Relaxed surfaces of Sr3UN4 (Fmm2)

Miller indices refer to the conventional cell with roughly a = 7.4 Å, b = 10.3 Å, c = 7.4 Å. A slab's termination, or an adsorbate's site, needn't be the most stable one. Unless it was free, the lattice is the bulk crystal's, which may come from another functional.

A (101) slab (16 N, 12 Sr and 4 U atoms), relaxed in r2SCAN with the first 16 atoms held:
32
Lattice="5.1937 0 0 0 10.4472 0 0 0 23.6171" pbc="T T F"
N 0.032 5.224 10.307
N 0.36 0 10.633
N 2.645 2.012 10.618
Sr 0.034 2.612 10.633
Sr 2.617 5.224 10.646
Sr 0.034 7.835 10.633
N 2.645 8.435 10.618
U 2.551 0 10.713
N 2.643 0 12.904
Sr 0.034 0 13.243
Sr 2.645 2.612 13.23
N 0.062 3.212 13.215
N 2.971 5.224 13.23
N 0.062 7.235 13.215
Sr 2.645 7.835 13.23
U 5.161 5.224 13.31
Sr 2.649 2.611 8.041
Sr 2.649 7.836 8.041
Sr 0.061 0 8.144
N 0.059 3.229 8.071
U 5.131 5.224 8.141
N 0.059 7.218 8.071
N 2.998 5.224 8.189
N 2.659 0 8.455
N 0.097 5.224 15.509
N 0.508 0 15.704
U 2.595 0 15.662
N 2.724 1.947 15.765
Sr 2.685 5.224 15.78
N 2.724 8.501 15.765
Sr 0.102 2.589 15.855
Sr 0.102 7.858 15.855

A (111) slab (12 N, 9 Sr and 3 U atoms), relaxed in r2SCAN with the first 8 atoms held:
24
Lattice="5.1937 0 0 2.583 5.8334 0 0 0 28.2213" pbc="T T F"
Sr 5.228 3.545 12.361
N 2.645 4.089 12.615
N 2.971 0.05 13.524
U 5.161 0.014 13.596
N 5.256 1.858 14.406
Sr 2.645 2.389 14.686
N 2.643 4.873 15.557
Sr 5.228 4.722 15.861
Sr 2.636 0.206 7.722
N 5.237 0.634 8.004
N 2.927 2.25 8.981
U 5.137 2.308 8.984
N 5.209 4.211 9.654
Sr 2.61 4.675 9.943
N 5.221 1.363 10.929
Sr 2.609 1.201 11.265
Sr 5.251 1.253 16.982
N 2.666 1.779 17.255
U 2.593 3.546 18.311
N 5.505 3.534 18.295
N 2.66 5.473 19.001
Sr 2.665 0.059 19.282
N 2.684 2.447 20.065
Sr 5.27 2.172 20.381

A (001) slab (12 N, 9 Sr and 3 U atoms), relaxed in r2SCAN with the first 8 atoms held:
24
Lattice="6.391 0 0 -2.1479 6.0192 0 0 0 24.5972" pbc="T T F"
Sr 0 0 11.412
N 3.766 1.85 11.373
N 0.477 4.169 11.373
U 2.122 3.01 11.507
N 1.194 1.694 12.995
N 3.049 4.325 12.995
Sr 3.195 0 13.224
Sr -1.074 3.01 13.224
Sr 2.122 3.01 7.807
U 0 0 7.929
N 4.837 1.095 7.851
N -0.594 4.924 7.851
N 1.011 1.435 9.299
N 3.232 4.585 9.299
Sr 3.195 0 9.534
Sr -1.074 3.01 9.534
Sr 2.122 3.01 15.058
U 0 0 15.23
N 4.616 1.251 15.186
N -0.373 4.768 15.186
N 0.933 1.324 16.451
N 3.31 4.695 16.451
Sr 3.195 0 16.81
Sr -1.074 3.01 16.81
